Relaxed structures: amorphous SiO2/HfO2 with an oxide layer of 75% Na and 25% B

Each slab has the added oxide between SiO2 below and HfO2 above. Learned potentials melted, quenched and relaxed it. DFT then relaxed only its middle, for up to 12 steps.

A slab (B2Hf24Na6O102Si24), relaxed in r2SCAN:
158
Lattice="10.5 0 0 0 10.5 0 0 0 28" pbc="T T F"
O 0.125 0.099 5.053
O 0.422 7.996 5.11
O 2.744 9.601 5.26
O 8.546 9.056 5.356
O 8.246 1.367 5.477
Si 1.164 9.407 5.518
O 8.871 6.288 5.62
O 7.656 3.997 5.661
Si 9.131 0.048 5.759
Si 9.46 7.758 5.84
O 4.395 0.877 6.209
O 6.388 6.367 6.197
O 4.925 8.612 6.274
Si 7.702 5.45 6.396
Si 3.871 9.848 6.444
Si 7.792 2.586 6.467
O 3.899 6.18 6.917
O 3.931 3.467 7.021
Si 5.206 7.167 6.957
O 6.352 2.299 7.12
O 1.158 9.436 7.13
Si 4.771 2.083 7.253
O 9.299 10.493 7.389
O 9.624 7.905 7.476
O 8.867 2.793 7.678
Si 3.706 4.853 7.852
Si 10.282 9.322 7.936
O 7.91 5.144 8.001
O 3.472 9.816 8.032
O 5.641 7.363 8.522
O 2.251 5.004 8.551
O 4.45 1.598 8.766
Si 8.786 3.986 8.789
O 10.24 4.638 8.923
O 4.822 4.929 9.072
Si 3.87 0.165 9.353
O 1.363 2.657 9.528
Si 1.179 4.276 9.507
O 10.424 9.274 9.523
Si 5.366 6.341 9.727
O 2.542 0.473 10.204
O 8.185 3.625 10.213
O 4.925 9.986 10.364
O 6.713 6.099 10.57
Si 1.514 1.568 10.749
O 4.228 6.911 10.73
Si 9.922 9.865 10.94
O 1.229 4.793 11.045
O 8.364 10.253 10.961
O 0.176 0.779 11.112
Na 5.232 2.648 11.093
Si 8.268 3.392 11.819
O 7.419 2.035 11.967
Si 4.912 10.239 12.03
O 1.762 2.473 12.076
O 10.222 8.804 12.123
Si 7.044 6.106 12.158
Si 0.912 3.827 12.33
Si 4.257 7.255 12.315
Si 7.828 0.455 12.355
O 4.298 1.126 12.372
O 9.786 3.524 12.386
O 8.388 6.927 12.431
O 7.369 4.551 12.558
O 4.223 8.839 12.641
O 6.436 10.143 12.621
O 5.672 6.607 12.89
O 2.978 6.609 13.035
Si 9.58 7.76 13.186
O 8.771 0.52 13.588
O 0.318 6.808 13.582
O 1.431 4.537 13.665
Si 1.729 6.115 13.99
O 8.909 8.354 14.514
Na 6.793 0.795 14.887
Na 8.429 4.572 14.896
Na 3.652 8.494 15.057
Na 10.341 0.546 15.198
B 7.783 8.058 15.306
O 7.124 2.889 15.508
Na 4.828 3.704 15.519
O 2.201 6.393 15.465
O 7.464 6.744 15.566
O 2.401 10.316 15.562
O 2.733 2.296 15.66
O 7.043 9.117 15.779
B 2.919 1.001 15.983
O 3.589 0.847 17.264
O 6.242 1.009 17.311
O 8.8 0.974 17.258
O 0.958 4.529 17.287
O 8.762 4.55 17.268
O 3.488 4.567 17.346
O 6.205 4.579 17.329
O 0.907 8.074 17.316
O 3.468 8.073 17.315
O 1.014 1.075 17.415
Hf 7.358 2.789 17.409
Hf 2.083 6.292 17.543
Hf 2.115 2.909 17.634
Hf 7.531 6.154 17.565
O 8.522 8.042 17.579
Hf 7.509 9.908 17.637
Hf 2.053 9.736 17.688
O 5.904 6.55 18.743
Hf 4.854 1.036 18.847
Hf 4.818 4.579 18.833
Hf 10.051 1.097 18.899
Hf 10.04 4.511 18.878
Hf 4.607 8.048 18.949
Hf 10.033 8.032 18.908
O 5.889 9.605 18.852
O 5.876 2.793 19.009
O 0.65 6.287 19.052
O 0.691 2.832 19.157
O 0.621 9.784 19.151
O 3.392 2.741 19.252
O 8.659 2.782 19.278
O 8.626 6.193 19.343
O 3.364 6.293 19.309
O 3.343 9.812 19.34
O 8.624 9.877 19.371
O 4.522 1.036 20.992
O 9.774 1.038 21.004
O 4.522 4.543 20.997
O 9.774 4.54 21.005
O 4.522 8.036 20.994
O 9.775 8.035 21.004
O 1.995 1.036 21.19
O 7.247 1.038 21.194
O 1.993 4.54 21.185
O 7.248 4.538 21.195
O 1.992 8.034 21.191
O 7.246 8.038 21.197
Hf 3.111 2.789 21.472
Hf 8.364 2.788 21.485
Hf 3.113 6.288 21.477
Hf 8.364 6.29 21.488
Hf 3.11 9.786 21.474
Hf 8.362 9.788 21.486
Hf 0.53 1.036 22.585
Hf 5.773 1.036 22.579
Hf 0.53 4.537 22.586
Hf 5.776 4.538 22.582
Hf 0.528 8.035 22.589
Hf 5.772 8.037 22.583
O 4.48 2.789 22.946
O 4.479 9.789 22.947
O 1.677 2.79 23.002
O 6.921 2.788 23.006
O 9.734 2.788 22.959
O 1.677 6.283 23.009
O 4.478 6.296 22.955
O 6.92 6.286 23.01
O 9.732 6.293 22.965
O 1.678 9.784 23.007
O 6.921 9.788 23.01
O 9.735 9.789 22.958

A slab (B2Hf24Na6O102Si24), relaxed in r2SCAN:
158
Lattice="10.5 0 0 0 10.5 0 0 0 28" pbc="T T F"
O 7.008 1.477 5.15
O 7.602 4.289 5.183
O 7.91 9.407 5.236
O 3.692 1.853 5.351
O 8.846 6.849 5.409
O 3.615 4.779 5.451
O 2.352 7.379 5.526
O 5.194 10.15 5.554
O 0.074 8.82 5.759
Si 6.789 10.482 5.795
Si 7.038 2.917 5.92
O 2.514 9.981 5.852
Si 9.007 8.393 5.961
Si 3.836 0.393 6.104
Si 3.943 3.288 6.105
Si 7.943 5.652 6.056
Si 1.629 8.667 6.247
Si 2.973 6.073 6.273
O 6.534 6.389 6.368
O 5.534 3.272 6.461
O 1.665 5.462 7.024
O 8.116 2.613 7.086
O 2.869 3.189 7.335
O 4.109 6.675 7.279
O 8.678 5.124 7.42
O 6.96 10.434 7.415
O 0.127 3.354 7.638
O 8.649 8.45 7.56
O 3.984 0.674 7.71
Si 5.672 6.67 7.699
Si 1.584 4.051 7.803
Si 9.042 3.619 7.934
O 1.655 8.47 7.873
Si 7.398 9.168 8.336
O 6.181 8.06 8.395
O 5.913 5.393 8.667
Si 3.718 0.581 9.262
O 1.891 4.342 9.374
O 8.618 3.313 9.463
Si 1.792 8.761 9.477
O 2.33 10.306 9.616
O 7.924 9.775 9.733
O 3.797 2.086 9.804
O 4.953 10.262 9.958
O 10.191 5.385 10.178
O 2.926 7.8 10.158
Si 5.99 5.327 10.285
O 0.443 8.512 10.339
O 5.633 3.794 10.745
Si 0.965 4.431 10.68
O 7.476 5.882 10.666
O 0.279 2.933 10.95
Si 9.155 2.925 10.939
O 5.071 6.527 10.903
Si 4.43 2.724 11.152
Si 8.977 5.695 11.209
Si 8.127 10.401 11.209
O 8.489 1.499 11.316
Si 3.856 7.488 11.431
Si 5.191 10.297 11.559
O 3.22 3.517 11.815
Si 10.383 8.407 11.907
O 4.8 1.334 12.027
O 8.807 4.195 11.979
O 1.509 5.104 12.025
O 9.436 7.009 12.042
O 9.279 9.643 12.009
O 6.736 10.131 11.999
O 4.453 8.909 12.101
O 3.284 6.622 12.672
Si 3.108 4.879 12.802
O 0.906 8.703 13.053
O 4.761 4.7 13.228
Na 5.829 6.969 13.454
Na 10.291 4.408 13.813
Na 0.101 0.432 13.941
O 2.513 4.338 14.244
B 5.223 4.511 14.553
Na 2.165 7.725 14.627
O 10.176 2.502 14.944
O 5.382 3.238 15.045
Na 3.181 2.233 15.125
Na 7.801 2.314 15.101
O 5.5 5.715 15.159
B 1.773 4.732 15.335
O 0.988 5.83 15.266
O 1.793 3.899 16.415
O 1.419 0.812 16.696
O 4.158 0.969 16.843
O 6.665 0.97 16.765
O 4.15 8.036 16.801
O 6.631 8.034 16.825
O 1.406 8.102 16.801
O 9.377 0.781 16.881
Hf 0.12 2.545 16.875
O 6.828 4.39 16.919
O 9.659 4.528 16.945
O 9.407 8.019 16.883
O 4.252 4.472 17.11
Hf 0.12 6.379 17.124
Hf 5.516 2.764 17.21
Hf 5.524 6.194 17.172
Hf 5.475 9.735 17.266
Hf 0.23 9.712 17.361
O 1.7 6.085 18.327
Hf 2.852 7.939 18.343
Hf 2.784 0.966 18.369
Hf 8.035 0.97 18.409
Hf 2.792 4.333 18.423
Hf 8.172 4.435 18.394
Hf 8.012 7.967 18.4
O 1.634 2.656 18.521
O 6.968 6.213 18.613
O 9.43 2.643 18.735
O 6.917 2.675 18.693
O 1.679 9.72 18.741
O 6.89 9.734 18.688
O 4.202 6.322 18.844
O 4.2 9.698 18.831
O 4.182 2.64 18.857
O 9.462 6.27 18.853
O 9.426 9.681 18.906
O 8.292 0.943 20.524
O 3.043 0.96 20.524
O 8.293 4.444 20.518
O 3.043 4.454 20.517
O 8.292 7.947 20.522
O 3.042 7.962 20.521
O 0.322 0.953 20.72
O 5.572 0.951 20.717
O 0.322 4.451 20.72
O 5.572 4.451 20.713
O 0.32 7.956 20.721
O 5.572 7.954 20.715
Hf 4.457 2.702 21.003
Hf 9.708 2.7 21.005
Hf 4.46 6.203 20.999
Hf 9.71 6.2 21.005
Hf 4.455 9.703 21.006
Hf 9.706 9.703 21.008
Hf 7.041 0.946 22.108
Hf 1.792 0.956 22.111
Hf 7.045 4.446 22.104
Hf 1.797 4.453 22.106
Hf 7.043 7.947 22.107
Hf 1.794 7.957 22.108
O 0.647 2.705 22.536
O 3.09 2.709 22.479
O 5.896 2.699 22.531
O 8.337 2.695 22.476
O 0.652 6.205 22.531
O 3.093 6.206 22.472
O 5.899 6.2 22.527
O 8.342 6.19 22.477
O 0.645 9.708 22.537
O 3.088 9.707 22.481
O 5.895 9.699 22.534
O 8.337 9.691 22.482

A slab (B2Hf24Na6O102Si24), relaxed in r2SCAN:
158
Lattice="10.5 0 0 0 10.5 0 0 0 28" pbc="T T F"
O 0.666 5.363 5.099
O 9.705 2.914 5.181
O 4.953 0.424 5.54
O 2.442 7.147 5.469
O 10.183 0.298 5.608
O 7.594 1.298 5.619
O 0.193 8.203 5.705
O 2.316 9.972 5.706
Si 10.303 4.247 5.915
O 4.221 5.457 5.947
Si 0.956 6.766 5.922
Si 9.18 1.547 5.958
O 5.508 2.968 6.075
Si 6.073 1.426 6.222
O 6.653 5.391 6.212
O 4.506 8.368 6.168
Si 0.749 9.684 6.171
Si 3.874 9.891 6.242
O 9.153 5.271 6.373
Si 3.725 6.947 6.405
Si 5.353 4.503 6.592
O 0.578 3.699 7.236
Si 7.882 5.614 7.218
O 0.909 6.389 7.522
O 9.308 1.839 7.556
O 6.154 0.969 7.787
O 0.769 9.697 7.804
O 3.804 10.355 7.806
O 7.91 7.113 7.869
O 3.369 6.848 8.001
O 5.13 4.514 8.213
Si 10.492 2.656 8.331
O 7.689 4.542 8.439
O 1.204 1.643 8.709
Si 2.011 6.292 8.707
Si 4.909 0.551 8.756
Si 0.965 0.081 9.152
Si 6.339 4.752 9.282
O 4.36 1.953 9.423
O 2.333 4.914 9.502
O 9.725 3.106 9.634
Si 7.683 7.387 9.552
O 1.388 7.301 9.81
O 9.25 7.729 9.818
O 6.565 6.229 9.89
O 10.146 0.001 10.107
O 2.179 10.035 10.093
O 5.298 10.18 10.069
O 10.08 5.45 10.372
O 6.126 3.738 10.481
Si 10.462 6.993 10.511
Si 4.888 2.742 10.739
O 7.132 8.361 10.757
Si 10.068 3.949 10.938
Si 2.375 4.465 11.077
O 1.075 3.58 11.406
O 3.7 3.61 11.403
Si 5.177 0.13 11.648
Si 9.964 0.136 11.725
Si 2.311 9.806 11.705
O 5.524 1.706 11.794
O 8.892 3.849 12.03
O 9.505 1.624 12.068
O 2.441 5.737 12.075
O 0.19 7.316 12.069
O 3.652 0.066 12.172
O 2.595 8.303 12.22
Si 7.455 8.809 12.311
O 8.874 9.598 12.264
O 0.936 10.347 12.382
O 6.218 9.866 12.601
B 8.82 2.623 12.727
Si 1.689 7.06 12.708
O 7.507 7.819 13.566
O 8.199 2.549 13.888
Na 4.367 4.949 13.869
Na 8.163 4.918 13.892
O 0.264 3.571 14.215
O 1.427 6.865 14.242
Na 6.982 0.706 14.836
O 6.248 5.523 14.812
Na 9.926 8.105 14.78
O 9.173 0.396 15.197
Hf 0.962 5.108 15.279
Hf 9.765 2.337 15.44
O 2.883 4.681 15.441
Hf 6.81 7.188 15.538
O 9.532 5.806 15.606
O 5.204 8.017 16.23
O 0.542 1.225 16.613
O 8.231 8.481 16.608
O 8.252 3.118 16.67
Na 2.381 10.281 16.737
O 0.378 3.752 16.837
Na 6.092 4.299 16.753
O 0.539 8.868 16.771
Hf 9.508 10.172 17.044
O 4.262 3.049 17.103
O 7.201 0.472 17.16
O 1.532 6.112 17.264
O 7.385 6.097 17.323
Hf 3.159 4.76 17.418
Hf 9.147 4.928 17.403
O 4.737 10.488 17.458
B 6.029 0.275 17.855
O 4.428 6.092 17.998
Hf 4.505 8.038 18.133
Hf 0.835 7.671 18.339
Hf 0.735 2.268 18.424
Hf 8.004 7.662 18.489
O 2.345 1.056 18.598
O 9.516 1.07 18.571
Hf 4.134 1.837 18.613
Hf 7.719 2.187 18.566
O 9.659 6.411 18.625
O 2.639 8.578 18.738
O 2.452 3.629 18.941
O 6.324 3.562 18.936
O 6.229 8.646 18.915
O 9.577 8.925 18.91
O 9.481 3.603 18.985
O 6.051 0.954 19.075
O 0.847 2.415 20.605
O 4.35 2.412 20.6
O 7.849 2.416 20.599
O 0.856 7.665 20.587
O 4.35 7.664 20.597
O 7.849 7.666 20.59
O 0.855 4.94 20.789
O 4.353 4.94 20.79
O 7.853 4.943 20.788
O 0.853 10.195 20.783
O 4.354 10.191 20.796
O 7.851 10.194 20.791
Hf 2.603 3.824 21.083
Hf 6.103 3.826 21.079
Hf 9.602 3.828 21.084
Hf 2.602 9.077 21.075
Hf 6.103 9.078 21.081
Hf 9.602 9.081 21.069
Hf 0.852 1.16 22.185
Hf 4.353 1.163 22.185
Hf 7.853 1.165 22.183
Hf 0.856 6.417 22.173
Hf 4.354 6.411 22.18
Hf 7.854 6.416 22.175
O 9.604 7.711 22.54
O 2.599 0.014 22.604
O 6.105 0.015 22.611
O 9.605 0.017 22.601
O 2.602 2.457 22.559
O 6.1 2.457 22.554
O 9.596 2.461 22.561
O 2.605 5.266 22.605
O 6.104 5.265 22.603
O 9.604 5.271 22.603
O 2.597 7.709 22.55
O 6.106 7.706 22.553

A slab (B2Hf24Na6O102Si24), relaxed in r2SCAN:
158
Lattice="10.5 0 0 0 10.5 0 0 0 29" pbc="T T F"
O 9.567 7.525 5.51
O 6.724 8.22 5.489
O 1.742 6.793 5.966
O 4.538 7.1 6.01
Si 8.147 7.855 6.278
Si 5.357 8.448 6.427
Si 0.199 6.823 6.488
O 7.968 3.675 6.659
O 10.166 5.298 6.738
Si 3.17 6.574 6.738
O 4.016 9.436 6.769
O 5.403 3.307 6.939
O 6.979 1.038 6.951
O 3.407 5.007 6.99
O 7.877 6.436 7.123
O 8.493 9.266 7.06
Si 6.842 2.643 7.286
Si 8.683 5.002 7.344
O 6.141 8.973 7.784
Si 7.304 10.127 7.772
Si 4.506 4.257 7.905
O 0.11 7.643 7.89
O 3.148 7.397 8.143
Si 3.329 9.028 8.217
O 1.824 9.548 8.467
O 5.345 5.358 8.819
O 6.963 2.756 8.896
O 3.683 3.305 8.916
O 8.854 4.557 8.917
Si 0.592 8.653 9.054
O 7.638 0.006 9.298
O 9.391 1.949 9.544
O 4.172 9.455 9.533
O 10.077 9.801 9.537
Si 8.353 3.211 9.661
Si 9.025 0.405 10.013
O 1.268 7.834 10.276
Si 4.983 5.58 10.409
Si 3.165 3.479 10.454
O 3.686 6.515 10.519
O 1.955 4.541 10.686
O 4.564 4.132 11.095
O 6.261 6.203 11.112
Si 4.457 9.587 11.136
O 2.617 2.177 11.19
O 8.167 3.498 11.233
Si 2.508 7.383 11.22
O 6.054 9.453 11.356
O 8.546 0.175 11.556
O 8.097 7.998 11.761
O 4.179 0.471 11.904
O 3.394 8.58 11.858
Si 7.525 9.496 12.053
Si 1.518 4.946 12.218
Na 5.77 2.241 12.323
O 10.488 4.476 12.35
Si 7.184 6.752 12.31
O 1.733 6.555 12.376
Si 2.793 1.182 12.507
Si 8.911 4.195 12.532
O 8.155 5.58 12.771
O 1.578 0.355 13.013
O 2.557 4.346 13.278
O 6.232 7.336 13.512
O 8.662 3.208 13.748
O 7.39 9.684 13.662
O 3.465 2.028 13.755
Si 3.528 3.562 14.336
O 5.109 4.018 14.294
O 6.211 1.887 14.508
Na 1.358 9.022 14.459
Si 7.046 8.333 14.57
B 6.155 3.176 14.773
O 8.399 7.504 14.777
B 8.501 3.394 15.132
Na 4.738 0.312 15.322
O 7.201 3.821 15.495
Na 1.169 1.771 15.552
Na 7.841 0.731 15.698
O 2.934 3.703 15.78
O 6.249 8.82 15.847
O 3.125 9.171 15.784
O 9.519 3.016 15.909
Na 4.391 7.102 15.857
O 9.838 5.687 16.197
Si 9.205 7.136 16.158
O 10.284 8.363 16.252
O 8.082 7.359 17.36
O 7.55 2.009 17.474
O 1.248 0.088 17.61
O 4.737 2.605 17.626
O 1.346 2.742 17.581
Hf 10.192 4.067 17.592
O 4.872 5.156 17.631
O 1.434 5.24 17.71
Hf 3.102 9.398 17.677
O 4.933 10.451 17.666
O 8.366 10.015 17.808
Hf 3.082 3.881 17.865
Hf 6.502 3.632 18.014
O 8.247 4.678 17.979
O 4.535 7.931 18.049
Hf 6.501 9.042 18.019
Hf 10.297 9.178 18.117
O 1.713 8.129 18.447
O 9.867 2.433 19.024
Hf 8.212 1.2 19.151
Hf 4.756 1.296 19.239
Hf 1.226 1.436 19.187
Hf 8.273 6.305 19.191
Hf 4.931 6.372 19.238
Hf 1.197 6.419 19.284
O 9.91 7.592 19.289
O 6.647 7.605 19.416
O 3.01 2.555 19.455
O 6.486 2.449 19.649
O 10.101 5.122 19.635
O 3.088 5.415 19.645
O 3.059 10.485 19.626
O 6.495 5.102 19.699
O 6.507 10.354 19.661
O 10.111 10.481 19.718
O 1.287 1.084 21.359
O 4.799 1.085 21.356
O 8.292 1.091 21.356
O 1.296 6.333 21.351
O 4.791 6.336 21.353
O 8.291 6.339 21.351
O 1.293 3.804 21.547
O 4.792 3.806 21.543
O 1.29 9.056 21.548
O 8.291 9.061 21.547
O 8.292 3.811 21.551
O 4.792 9.058 21.552
Hf 3.042 4.922 21.834
Hf 6.541 4.925 21.833
Hf 10.043 4.923 21.834
Hf 3.041 10.171 21.839
Hf 6.542 10.177 21.841
Hf 10.041 10.176 21.84
Hf 1.291 2.337 22.942
Hf 4.793 2.339 22.938
Hf 8.292 2.338 22.942
Hf 1.29 7.584 22.937
Hf 4.791 7.585 22.94
Hf 8.29 7.589 22.935
O 3.044 1.042 23.308
O 6.546 1.044 23.316
O 10.039 1.043 23.317
O 3.042 6.29 23.309
O 6.541 6.293 23.308
O 10.044 6.292 23.305
O 3.043 3.484 23.364
O 6.539 3.487 23.363
O 10.043 3.486 23.365
O 3.038 8.732 23.367
O 6.542 8.735 23.366
O 10.04 8.734 23.364

A slab (B2Hf24Na6O102Si24), relaxed in r2SCAN:
158
Lattice="10.5 0 0 0 10.5 0 0 0 29" pbc="T T F"
O 8.241 4.316 5.474
O 5.349 4.508 5.607
O 0.232 5.026 5.593
O 10.277 2.437 5.996
O 2.716 5.594 6.007
O 0.695 7.567 6.064
Si 9.689 3.949 6.18
O 0.072 10.287 6.242
Si 6.854 4.629 6.289
O 8.18 1.117 6.436
Si 1.188 6.043 6.411
O 2.595 9.152 6.423
Si 3.985 4.705 6.532
O 5.634 1.477 6.656
Si 0.996 9.025 6.73
Si 9.772 1.103 6.794
O 3.477 3.138 6.771
O 6.851 6.189 6.799
O 5.046 8.304 7.235
Si 7.044 1.832 7.351
O 6.988 3.467 7.44
Si 4.295 1.884 7.468
Si 3.743 9.258 7.572
Si 5.669 6.847 7.738
O 3.729 0.395 7.785
O 9.613 4.097 7.807
O 4.532 5.652 7.783
O 0.929 5.877 8.022
O 0.747 9.041 8.341
O 9.845 1.242 8.445
O 7.288 1.22 8.847
Si 10.188 5.199 8.845
O 4.702 2.615 8.852
O 3.22 8.6 8.965
O 8.946 6.193 9.13
O 6.398 7.083 9.163
Si 8.741 1.355 9.631
Si 1.666 8.504 9.66
Si 7.664 6.579 10.007
O 2.026 6.906 10.097
O 2.939 4.233 10.155
O 0.409 4.763 10.213
Si 4.157 3.155 10.297
O 8.845 2.648 10.637
Si 1.883 5.395 10.578
O 0.117 8.376 10.6
O 9.014 0.139 10.683
O 2.143 9.708 10.721
O 5.346 3.951 11.003
O 8.02 7.848 10.956
O 7.363 5.436 11.076
O 3.811 1.926 11.314
Si 9.488 8.029 11.621
Si 6.409 4.549 12.015
Na 6.449 9.146 12.131
Si 9.526 0.138 12.233
O 1.915 5.602 12.214
Si 8.809 2.869 12.289
Si 1.906 9.778 12.273
O 0.606 0.245 12.589
O 10.001 6.804 12.568
O 7.336 3.435 12.693
O 9.075 9.171 12.768
Si 3.854 1.517 12.901
O 8.724 1.317 12.975
Si 1.092 6.782 12.979
O 1.712 8.296 12.958
O 3.164 10.484 13.023
O 9.965 3.566 13.073
O 5.678 5.385 13.186
O 5.408 1.222 13.392
Na 1.518 3.875 13.677
O 3.107 2.446 13.914
O 6.529 7.521 14.341
O 6.329 9.834 14.332
B 5.977 0.659 14.504
O 1.065 6.299 14.504
Si 5.543 6.226 14.552
O 4.016 6.712 14.771
Na 9.6 2.306 14.982
B 6.841 8.73 15.042
Na 2.307 0.728 15.127
Na 9.255 7.364 15.065
O 6.152 1.316 15.71
O 5.946 5.362 15.891
Hf 2.423 6.54 15.935
O 7.561 8.732 16.133
O 0.743 1.558 16.316
O 1.467 8.134 16.547
O 1.492 4.951 16.665
Hf 5.778 1.552 17.62
O 3.903 6.419 17.622
O 4.297 3.057 17.724
Hf 5.418 4.925 17.736
Na 5.92 8.301 17.657
O 4.755 10.355 17.818
O 9.561 3.17 17.861
O 9.593 6.688 17.872
Hf 0.503 1.56 18.134
Hf 0.283 4.894 18.159
O 10.143 10.099 18.156
O 6.727 3.405 18.299
Hf 0.528 8.233 18.266
O 6.657 6.052 18.742
O 7.409 1.063 18.776
O 2.292 1.08 18.968
O 1.39 3.43 19.027
O 1.367 6.352 19.108
O 2.24 8.707 19.165
O 7.391 8.589 19.283
Hf 8.339 3.012 19.412
Hf 3.65 10.141 19.436
Hf 3.262 2.965 19.455
Hf 3.264 6.816 19.493
Hf 8.295 6.81 19.465
Hf 8.591 10.094 19.489
O 4.187 4.872 19.824
O 9.31 4.861 19.895
O 4.614 1.458 19.999
O 9.658 1.47 19.988
O 4.561 8.338 20.003
O 9.811 8.334 20.031
O 3.249 3.148 21.619
O 8.499 3.142 21.62
O 3.248 6.643 21.619
O 8.498 6.645 21.619
O 3.247 10.142 21.618
O 8.497 10.144 21.62
O 0.529 3.143 21.816
O 5.777 3.143 21.817
O 0.526 6.639 21.816
O 5.777 6.645 21.815
O 0.524 10.142 21.816
O 5.778 10.144 21.816
Hf 4.665 1.393 22.1
Hf 9.914 1.393 22.102
Hf 4.663 4.894 22.102
Hf 9.913 4.891 22.103
Hf 4.663 8.394 22.101
Hf 9.912 8.39 22.102
Hf 2.001 3.142 23.206
Hf 7.251 3.143 23.206
Hf 2.001 6.64 23.206
Hf 7.249 6.643 23.205
Hf 1.999 10.141 23.203
Hf 7.251 10.143 23.207
O 0.856 1.393 23.629
O 3.297 1.394 23.571
O 6.105 1.393 23.631
O 8.548 1.396 23.577
O 0.854 4.891 23.632
O 3.297 4.896 23.578
O 6.104 4.895 23.63
O 8.545 4.894 23.574
O 0.856 8.391 23.626
O 3.298 8.393 23.576
O 6.106 8.396 23.629
O 8.548 8.393 23.578

A slab (B2Hf24Na6O102Si24), relaxed in r2SCAN:
158
Lattice="10.5 0 0 0 10.5 0 0 0 28" pbc="T T F"
O 6.974 1.133 5.052
O 4.211 0.313 5.233
O 9.504 0.503 5.242
O 8.792 3.213 5.242
O 1.548 0.157 5.276
Si 8.408 1.641 5.641
O 10.424 8.464 5.77
Si 5.689 0.572 5.903
Si 2.854 0.858 5.949
O 9.564 5.928 5.89
Si 0.152 10.073 5.936
O 3.076 2.492 6.024
Si 8.686 4.574 6.187
O 7.142 5.053 6.169
O 6.045 9.573 6.397
Si 9.586 7.378 6.667
O 4.683 4.481 6.786
O 8.088 7.968 6.766
O 5.433 1.809 6.939
Si 4.251 2.934 7.085
Si 5.97 5.375 7.233
O 8.391 1.663 7.276
O 5.741 6.997 7.312
Si 6.633 8.383 7.31
O 2.651 0.529 7.559
O 0.504 2.255 7.614
O 0.215 10.229 7.571
O 9.149 4.119 7.681
Si 9.465 2.589 8.077
Si 1.196 0.878 8.193
O 10.138 7.206 8.201
O 3.826 2.789 8.625
O 6.43 4.784 8.668
O 6.766 9.087 8.752
Na 6.06 2.192 9.158
Na 3.913 4.731 9.457
O 9.274 2.356 9.665
Si 9.755 6.749 9.722
O 1.421 1.023 9.757
O 8.221 6.176 9.856
O 0.457 5.714 10.046
Si 5.787 9.288 10.036
O 4.556 8.251 10.06
O 5.181 0.328 10.195
Si 6.831 5.398 10.179
O 2.006 3.647 10.527
O 5.486 6.065 10.738
O 9.373 0.014 10.841
O 9.76 7.954 10.773
Si 1.828 2.086 10.911
O 3.004 5.965 11.044
Si 9.518 1.59 11.094
Si 1.563 5.142 11.087
O 7.188 4.162 11.181
Si 4.125 7.237 11.329
O 6.721 9.113 11.357
Si 4.681 0.968 11.646
O 3.154 1.513 11.66
Si 9.828 9.233 11.736
O 0.443 1.997 11.812
O 5.67 2.233 11.916
O 2.967 8.227 11.98
O 8.31 1.994 12.067
O 0.815 9.503 12.211
Si 7.069 2.989 12.302
O 0.853 4.953 12.482
O 5.162 7.568 12.692
Si 5.903 9.011 12.771
O 4.906 10.321 12.767
Si 1.933 8.701 13.127
O 8.915 9.086 13.065
O 7.203 3.468 13.824
O 1.268 7.377 13.844
Na 1.466 1.428 14.144
Na 5.732 5.963 14.097
O 6.819 9.189 14.084
B 8.153 9.633 14.069
O 2.357 9.789 14.21
Hf 1.077 5.402 14.391
O 2.065 3.611 14.739
O 8.61 0.003 14.982
O 5.015 3.639 15.057
Si 6.604 3.64 15.369
O 10.053 5.403 15.611
Na 4.042 9.924 15.647
Na 0.822 8.933 15.687
O 7.089 5.144 15.826
O 2.474 5.9 15.819
O 4.74 6.795 15.86
Hf 3.341 3.499 16.263
B 3.437 6.879 16.365
O 7.167 2.555 16.481
O 2.847 8.144 16.651
Hf 8.714 0.9 16.804
O 3.361 1.589 16.771
O 10.155 2.283 16.781
Hf 8.747 5.991 17.104
O 7.203 7.419 17.155
O 10.407 7.388 17.196
O 10.064 10.111 17.447
Hf 5.643 5.955 17.498
O 5.064 4.037 17.622
Hf 1.351 5.92 17.628
O 1.865 3.986 17.664
O 3.528 6.255 17.848
O 7.357 10.473 17.929
O 10.109 5.014 18.314
O 4.692 9.774 18.308
O 7.37 4.988 18.362
Hf 0.138 3.029 18.506
Hf 3.407 0.906 18.631
Hf 6.734 3.077 18.594
Hf 3.434 8.257 18.646
Hf 6.928 8.747 18.671
Hf 0.091 8.758 18.718
O 2.043 9.764 18.737
O 8.64 2.259 18.983
O 5.365 7.34 19.125
O 1.674 1.886 19.219
O 5.163 1.898 19.207
O 1.575 7.235 19.192
O 8.729 7.857 19.185
O 6.945 3.348 20.831
O 10.442 3.35 20.831
O 3.434 3.35 20.828
O 3.437 8.598 20.823
O 6.946 8.598 20.825
O 10.44 8.598 20.824
O 3.436 0.821 21.023
O 6.942 0.82 21.02
O 10.438 0.822 21.026
O 3.44 6.07 21.024
O 6.938 6.068 21.02
O 10.437 6.069 21.024
Hf 1.687 1.937 21.315
Hf 5.189 1.935 21.307
Hf 8.69 1.939 21.313
Hf 1.687 7.184 21.305
Hf 5.19 7.185 21.308
Hf 8.689 7.186 21.306
Hf 3.437 4.598 22.415
Hf 6.938 4.601 22.414
Hf 10.438 4.599 22.417
Hf 3.437 9.846 22.41
Hf 6.94 9.849 22.41
Hf 10.438 9.846 22.411
O 1.687 0.492 22.841
O 5.189 0.494 22.833
O 8.688 0.496 22.84
O 1.69 3.303 22.791
O 5.185 3.303 22.779
O 8.693 3.304 22.79
O 1.687 5.746 22.838
O 5.19 5.746 22.841
O 8.684 5.747 22.838
O 1.691 8.549 22.78
O 5.19 8.553 22.779
O 8.692 8.553 22.781
